Relaxed crystal structures

Sr5InAl5 (P-6m2), relaxed in r2SCAN:
{"group": "P-6m2", "cell": {"a": 5.864, "c": 10.813}, "sites": [["Sr", "1a", 0, 0, 0], ["Sr", "2h", "1/3", "2/3", 0.3283], ["Sr", "2i", "2/3", "1/3", 0.1945], ["In", "1c", "1/3", "2/3", 0], ["Al", "2g", 0, 0, 0.3085], ["Al", "3k", 0.827, 0.173, 0.5]]}

SrInAlTe4 (P4/nbm), relaxed in r2SCAN:
{"group": "P4/nbm", "origin": 2, "cell": {"a": 8.431, "c": 7.049}, "sites": [["Sr", "2a", 0.25, 0.25, 0], ["In", "2d", 0.75, 0.25, 0.5], ["Al", "2c", 0.75, 0.25, 0], ["Te", "8m", 0.0752, 0.9248, 0.2316]]}

SrIn2As2 (P63/mmc), relaxed in r2SCAN:
{"group": "P6_3/mmc", "cell": {"a": 4.251, "c": 18.219}, "sites": [["Sr", "2a", 0, 0, 0], ["In", "4f", "1/3", "2/3", 0.1733], ["As", "4f", "1/3", "2/3", 0.6089]]}

SrAl2As2 (P63/mmc), relaxed in r2SCAN:
{"group": "P6_3/mmc", "cell": {"a": 4.036, "c": 17.564}, "sites": [["Sr", "2a", 0, 0, 0], ["Al", "4f", "1/3", "2/3", 0.1766], ["As", "4f", "1/3", "2/3", 0.6192]]}

Sr3InAs3 (Cmce), relaxed in r2SCAN:
{"group": "Cmce", "cell": {"a": 19.557, "b": 6.849, "c": 12.825}, "sites": [["Sr", "8f", 0, 0.1728, 0.1475], ["Sr", "16g", 0.1781, 0.1818, 0.8689], ["In", "8d", 0.4111, 0, 0], ["As", "8f", 0, 0.2204, 0.3912], ["As", "16g", 0.1618, 0.2247, 0.6246]]}

Sr3AlSb3 (Cmce), relaxed in r2SCAN:
{"group": "Cmce", "cell": {"a": 20.535, "b": 6.94, "c": 13.586}, "sites": [["Sr", "8f", 0, 0.1885, 0.1465], ["Sr", "16g", 0.176, 0.1968, 0.8703], ["Al", "8d", 0.4138, 0, 0], ["Sb", "8f", 0, 0.2112, 0.3932], ["Sb", "16g", 0.1603, 0.2111, 0.622]]}

Sr3AlSb3 (Cmce), relaxed in LDA:
{"group": "Cmce", "cell": {"a": 20.026, "b": 6.772, "c": 13.284}, "sites": [["Sr", "8f", 0, 0.1911, 0.1463], ["Sr", "16g", 0.1754, 0.1981, 0.8705], ["Al", "8d", 0.4137, 0, 0], ["Sb", "8f", 0, 0.216, 0.3918], ["Sb", "16g", 0.1611, 0.213, 0.6234]]}
